Relaxed structures: Pm-3m NbRh3(100) on Fm-3m TiN(100)

5 cells of NbRh3(100) on 8 of TiN(100), with [02-1] along [001]; the film is strained by −1.9% and −1.9% in the plane and +1.9% along its normal. The learned potential PET-MAD placed the film on the substrate, for up to three pairs of terminations. DFT then relaxed up to 6 Å on each side of the interface, with the rest of the substrate held and the rest of the film rigid, and the same atoms of each slab alone.

The interface (48 N, 15 Nb, 45 Rh and 48 Ti atoms), relaxed in r2SCAN+rVV10:
156
Lattice="5.9858 5.9858 0 -5.9858 5.9858 0 0 0 35.84" pbc="T T F"
N -2.991 2.993 6.66
N 0.001 2.993 6.66
N -5.984 5.985 6.66
N -2.992 5.985 6.66
N 0.001 5.985 6.66
N 2.994 5.985 6.66
N -2.992 8.978 6.66
N 0.001 8.978 6.66
Ti -1.496 4.487 6.842
Ti 1.496 4.487 6.842
Ti -4.489 7.48 6.842
Ti -1.496 7.48 6.842
Ti 1.496 7.48 6.842
Ti 4.489 7.48 6.842
Ti -1.496 10.473 6.842
Ti 1.496 10.473 6.842
Ti -0.002 2.991 8.843
Ti 2.991 2.991 8.843
N -1.497 4.488 8.823
N 1.496 4.488 8.823
Ti -2.995 5.984 8.843
Ti -0.002 5.984 8.843
Ti 2.991 5.984 8.843
Ti 5.984 5.984 8.843
N -4.49 7.481 8.823
N -1.497 7.481 8.823
N 1.496 7.481 8.823
N 4.489 7.481 8.823
Ti -0.002 8.977 8.843
Ti 2.991 8.977 8.843
N -1.497 10.473 8.823
N 1.496 10.473 8.823
Ti 1.494 1.496 10.923
Ti -1.499 4.489 10.923
Ti 1.494 4.489 10.923
Ti 4.487 4.489 10.923
Ti -1.499 7.482 10.923
Ti 1.494 7.482 10.923
Ti 4.487 7.482 10.923
Ti 1.494 10.475 10.923
N -0.001 2.992 10.953
N 2.992 2.992 10.953
N -2.993 5.984 10.953
N -0.001 5.984 10.953
N 2.992 5.984 10.953
N 5.985 5.984 10.953
N -0.001 8.977 10.953
N 2.992 8.977 10.953
N -4.489 4.491 13.039
N -1.5 4.492 13.041
N 1.498 4.49 13.041
N 4.485 4.491 13.039
N -4.49 7.478 13.041
N -1.501 7.479 13.039
N 1.497 7.478 13.039
N 4.484 7.48 13.041
Ti -0.002 2.991 13.07
Ti 2.992 2.992 13.072
Ti -2.994 5.986 13.063
Ti -0.002 5.987 13.072
Ti 2.991 5.986 13.063
Ti -0.002 8.977 13.066
Ti 2.988 8.977 13.072
Ti -0.001 11.968 13.072
Ti -1.484 7.477 15.149
Ti 1.498 7.496 15.15
Ti -1.502 10.459 15.148
Ti 1.479 10.477 15.149
Ti -1.486 1.5 15.153
Ti 1.49 1.509 15.153
N -2.995 2.994 15.204
N -0.002 2.991 15.225
Ti -1.494 4.473 15.153
Ti 1.48 4.483 15.153
N -2.995 5.984 15.197
N 0.001 5.984 15.204
N 2.991 5.984 15.197
N 5.981 5.985 15.204
N -2.996 8.975 15.203
N -0.002 8.977 15.231
Ti -3.008 3.015 17.278
N -4.514 4.515 17.281
N -1.517 4.478 17.296
N 1.484 4.505 17.297
N 4.459 4.465 17.28
Ti -2.992 5.986 17.31
Ti 0.021 5.992 17.276
Ti 2.994 5.985 17.31
Ti 5.964 5.972 17.276
N -4.474 7.49 17.296
N -1.476 7.453 17.28
N 1.521 7.502 17.28
N 4.497 7.462 17.296
Ti -2.988 8.958 17.276
Ti -0.005 2.988 17.366
Ti -0.005 8.975 17.367
Rh -0.694 1.216 19.434
Rh 1.752 2.289 19.43
Rh -1.768 3.661 19.439
Rh 0.679 4.737 19.435
Rh -0.688 7.174 19.418
Rh 1.78 8.283 19.415
Rh -1.797 9.643 19.42
Rh 0.672 10.752 19.417
Rh -3.002 5.967 19.737
Rh 2.984 5.97 19.737
Rh -0.005 2.977 21.424
Rh -3.618 4.099 21.436
Nb 2.367 4.134 21.433
Nb -1.165 5.353 21.432
Rh 4.854 5.356 21.435
Nb -4.837 6.588 21.433
Rh 1.115 6.586 21.435
Rh -2.387 7.839 21.434
Nb 3.602 7.807 21.433
Nb -0.008 8.963 21.367
Rh -0.609 1.181 23.41
Rh 1.788 2.376 23.411
Rh -1.804 3.578 23.41
Rh 0.593 4.773 23.41
Rh -3.001 5.97 23.377
Rh 2.985 5.97 23.377
Rh -0.615 7.173 23.406
Rh 1.781 8.356 23.407
Rh -1.798 9.569 23.406
Rh 0.598 10.752 23.407
Nb 2.385 4.175 25.327
Nb -1.206 5.372 25.327
Nb -4.798 6.569 25.327
Nb 3.582 7.766 25.327
Nb -0.009 8.963 25.327
Rh -0.007 2.976 25.36
Rh -3.599 4.173 25.36
Rh 4.781 5.371 25.36
Rh 1.19 6.568 25.36
Rh -2.402 7.765 25.36
Rh -0.609 1.18 27.34
Rh 1.787 2.377 27.34
Rh -1.804 3.574 27.34
Rh 0.589 4.772 27.34
Rh -3.003 5.969 27.34
Rh 2.984 5.968 27.34
Rh -0.607 7.166 27.34
Rh 1.786 8.363 27.34
Rh -1.806 9.56 27.34
Rh 0.59 10.757 27.34
Rh -0.006 2.974 29.225
Rh -3.597 4.172 29.225
Nb 2.386 4.177 29.234
Nb -1.205 5.374 29.234
Rh 4.783 5.369 29.225
Nb -4.797 6.571 29.234
Rh 1.191 6.566 29.225
Rh -2.4 7.763 29.225
Nb 3.584 7.768 29.234
Nb -0.008 8.965 29.234

The strained slab of Pm-3m NbRh3(100) alone (15 Nb and 45 Rh atoms), relaxed in r2SCAN+rVV10:
60
Lattice="5.9858 5.9858 0 -5.9858 5.9858 0 0 0 23.04" pbc="T T F"
Rh -0.61 1.173 6.678
Rh 1.784 2.37 6.678
Rh -1.807 3.568 6.678
Rh 0.587 4.765 6.678
Rh -3.005 5.962 6.678
Rh 2.981 5.962 6.678
Rh -0.61 7.159 6.678
Rh 1.784 8.356 6.678
Rh -1.808 9.553 6.678
Rh 0.587 10.751 6.678
Nb 2.382 4.166 8.457
Nb -1.209 5.363 8.457
Nb -4.801 6.561 8.457
Nb 3.58 7.758 8.457
Nb -0.012 8.955 8.457
Rh -0.012 2.969 8.57
Rh -3.603 4.166 8.57
Rh 4.777 5.364 8.57
Rh 1.185 6.561 8.57
Rh -2.406 7.758 8.57
Rh -0.611 1.173 10.51
Rh 1.784 2.37 10.51
Rh -1.808 3.568 10.51
Rh 0.587 4.765 10.51
Rh -3.005 5.962 10.51
Rh 2.981 5.962 10.51
Rh -0.61 7.159 10.51
Rh 1.784 8.356 10.51
Rh -1.808 9.553 10.51
Rh 0.587 10.751 10.51
Nb 2.382 4.167 12.43
Nb -1.21 5.364 12.43
Nb -4.801 6.561 12.43
Nb 3.579 7.758 12.43
Nb -0.013 8.956 12.43
Rh -0.011 2.969 12.463
Rh -3.603 4.166 12.463
Rh 4.778 5.363 12.463
Rh 1.186 6.56 12.463
Rh -2.405 7.757 12.463
Rh -0.612 1.172 14.442
Rh 1.784 2.369 14.443
Rh -1.808 3.566 14.443
Rh 0.585 4.764 14.442
Rh -3.006 5.961 14.442
Rh 2.981 5.961 14.443
Rh -0.611 7.158 14.443
Rh 1.782 8.355 14.442
Rh -1.809 9.552 14.442
Rh 0.586 10.749 14.443
Rh -0.01 2.967 16.327
Rh -3.601 4.164 16.327
Nb 2.383 4.169 16.336
Nb -1.209 5.366 16.336
Rh 4.779 5.361 16.327
Nb -4.8 6.563 16.336
Rh 1.188 6.558 16.327
Rh -2.404 7.755 16.327
Nb 3.58 7.76 16.336
Nb -0.012 8.958 16.336

The interface (48 N, 15 Nb, 45 Rh and 48 Ti atoms), relaxed in r2SCAN+rVV10:
156
Lattice="5.9858 5.9858 0 -5.9858 5.9858 0 0 0 35.84" pbc="T T F"
N -2.991 2.993 6.601
N 0.001 2.993 6.601
N -5.984 5.985 6.601
N -2.992 5.985 6.601
N 0.001 5.985 6.601
N 2.994 5.985 6.601
N -2.992 8.978 6.601
N 0.001 8.978 6.601
Ti -1.496 4.487 6.784
Ti 1.496 4.487 6.784
Ti -4.489 7.48 6.784
Ti -1.496 7.48 6.784
Ti 1.496 7.48 6.784
Ti 4.489 7.48 6.784
Ti -1.496 10.473 6.784
Ti 1.496 10.473 6.784
Ti -0.002 2.991 8.785
Ti 2.991 2.991 8.785
N -1.497 4.488 8.765
N 1.496 4.488 8.765
Ti -2.995 5.984 8.785
Ti -0.002 5.984 8.785
Ti 2.991 5.984 8.785
Ti 5.984 5.984 8.785
N -4.49 7.481 8.765
N -1.497 7.481 8.765
N 1.496 7.481 8.765
N 4.489 7.481 8.765
Ti -0.002 8.977 8.785
Ti 2.991 8.977 8.785
N -1.497 10.473 8.765
N 1.496 10.473 8.765
Ti 1.494 1.496 10.865
N -0.001 2.992 10.895
N 2.992 2.992 10.895
Ti -1.499 4.489 10.865
Ti 1.494 4.489 10.865
Ti 4.487 4.489 10.865
N -2.993 5.984 10.895
N -0.001 5.984 10.895
N 2.992 5.984 10.895
N 5.985 5.984 10.895
Ti -1.499 7.482 10.865
Ti 1.494 7.482 10.865
Ti 4.487 7.482 10.865
N -0.001 8.977 10.895
N 2.992 8.977 10.895
Ti 1.494 10.475 10.865
N 1.487 1.497 12.987
Ti -2.983 3.021 13.007
Ti 0.028 3.006 13.021
Ti 2.979 3.023 13.021
N -1.498 4.497 12.987
N 1.495 4.489 13.001
Ti -3.023 5.996 13.008
Ti 0.012 5.955 13.021
Ti 2.961 5.972 13.021
N -1.498 7.482 12.96
N 1.502 7.481 12.987
N 4.488 7.482 12.96
Ti 0.026 8.968 13.007
N -1.499 10.468 12.987
N 1.495 10.475 12.992
Ti -0.012 11.942 13.007
Ti 1.457 1.493 15.114
N -2.983 3.005 15.122
Ti -1.501 4.526 15.114
Ti 1.495 4.488 15.138
N -3.008 5.997 15.122
N 5.973 5.972 15.122
Ti -1.498 7.482 15.085
Ti 1.532 7.485 15.115
Ti 4.488 7.482 15.085
N 0.012 8.966 15.122
Ti -1.495 10.437 15.115
Ti 1.496 10.475 15.079
N -0.016 3.009 15.159
N 2.975 2.978 15.159
N 0.015 5.999 15.159
N 3.006 5.969 15.159
N -1.497 7.482 17.087
N 4.488 7.482 17.087
Ti -2.901 3.102 17.212
Ti -3.103 6.079 17.213
Ti 0.108 8.885 17.212
N 1.495 10.475 17.23
Ti -0.094 11.862 17.213
N 1.377 1.46 17.313
Ti -0.025 2.945 17.268
N -1.533 4.607 17.312
Ti -0.048 6.009 17.267
Ti 3.015 6.033 17.267
N 1.613 7.517 17.313
Ti -2.946 8.955 17.268
N -1.462 10.357 17.313
N 1.496 4.489 17.366
Rh -4.489 4.489 19.341
Nb 1.497 4.489 19.556
Nb 0.429 1.014 19.671
Rh -0.923 3.208 19.676
Nb -1.978 5.559 19.672
Rh 3.918 5.77 19.675
Rh 0.217 6.91 19.675
Nb 2.568 7.965 19.673
Rh -3.207 8.055 19.676
Nb -1.013 9.405 19.672
Rh -2.736 3.875 21.528
Rh -3.874 6.241 21.528
Rh 0.884 8.723 21.528
Rh -0.254 11.089 21.528
Rh -1.495 1.496 21.578
Rh 0.911 2.701 21.582
Rh 3.285 3.902 21.583
Rh -0.29 5.076 21.582
Rh 2.085 6.277 21.583
Rh -1.495 7.482 21.578
Rh -0.903 3.29 23.542
Rh -4.488 4.489 23.536
Rh 3.898 5.689 23.542
Rh 0.298 6.89 23.542
Rh -3.288 8.075 23.542
Nb 0.304 0.895 23.553
Nb 1.498 4.489 23.571
Nb -2.096 5.683 23.553
Nb 2.692 8.083 23.553
Nb -0.894 9.281 23.553
Rh -1.495 1.496 25.493
Rh 0.899 2.693 25.493
Rh -2.692 3.891 25.493
Rh 3.294 3.891 25.493
Rh -0.298 5.088 25.493
Rh -3.889 6.285 25.493
Rh 2.096 6.285 25.493
Rh -1.495 7.482 25.493
Rh 0.899 8.679 25.493
Rh -0.298 11.073 25.493
Nb 0.3 0.898 27.5
Rh -0.895 3.292 27.463
Rh -4.487 4.489 27.463
Nb 1.497 4.489 27.5
Nb -2.094 5.686 27.5
Rh 3.894 5.686 27.463
Rh 0.302 6.884 27.463
Rh -3.289 8.081 27.463
Nb 2.694 8.081 27.5
Nb -0.897 9.278 27.5
Rh -1.492 1.496 29.308
Rh 0.902 2.694 29.308
Rh -2.689 3.891 29.308
Rh 3.297 3.89 29.308
Rh -0.295 5.087 29.308
Rh -3.886 6.284 29.308
Rh 2.099 6.286 29.308
Rh -1.492 7.483 29.308
Rh 0.903 8.679 29.308
Rh -0.295 11.074 29.308

The strained slab of Pm-3m NbRh3(100) alone (15 Nb and 45 Rh atoms), relaxed in r2SCAN+rVV10:
60
Lattice="5.9858 5.9858 0 -5.9858 5.9858 0 0 0 23.04" pbc="T T F"
Nb 0.301 0.897 6.731
Rh -0.896 3.29 6.661
Rh -4.488 4.487 6.661
Nb 1.498 4.489 6.731
Nb -2.093 5.686 6.731
Rh 3.893 5.684 6.661
Rh 0.301 6.881 6.661
Rh -3.29 8.079 6.661
Nb 2.695 8.08 6.731
Nb -0.896 9.277 6.731
Rh -1.494 1.495 8.583
Rh 0.9 2.692 8.583
Rh -2.692 3.889 8.583
Rh 3.294 3.889 8.583
Rh -0.297 5.086 8.583
Rh -3.889 6.284 8.583
Rh 2.097 6.283 8.583
Rh -1.495 7.481 8.583
Rh 0.9 8.678 8.583
Rh -0.297 11.072 8.583
Nb 0.301 0.896 10.594
Rh -0.896 3.291 10.57
Rh -4.487 4.488 10.57
Nb 1.498 4.488 10.594
Nb -2.093 5.685 10.594
Rh 3.893 5.685 10.57
Rh 0.301 6.882 10.57
Rh -3.29 8.079 10.57
Nb 2.695 8.079 10.594
Nb -0.896 9.277 10.594
Rh -1.495 1.495 12.519
Rh 0.9 2.692 12.52
Rh -2.692 3.889 12.52
Rh 3.294 3.889 12.519
Rh -0.297 5.086 12.519
Rh -3.889 6.284 12.519
Rh 2.097 6.283 12.52
Rh -1.495 7.481 12.52
Rh 0.9 8.678 12.519
Rh -0.297 11.072 12.52
Nb 0.301 0.896 14.526
Rh -0.895 3.291 14.49
Rh -4.486 4.488 14.49
Nb 1.498 4.488 14.526
Nb -2.094 5.685 14.526
Rh 3.894 5.685 14.49
Rh 0.303 6.882 14.49
Rh -3.289 8.079 14.49
Nb 2.695 8.079 14.526
Nb -0.897 9.276 14.526
Rh -1.491 1.494 16.334
Rh 0.903 2.693 16.334
Rh -2.689 3.89 16.334
Rh 3.297 3.889 16.334
Rh -0.294 5.086 16.334
Rh -3.885 6.283 16.334
Rh 2.1 6.284 16.334
Rh -1.492 7.481 16.334
Rh 0.903 8.677 16.334
Rh -0.294 11.073 16.334
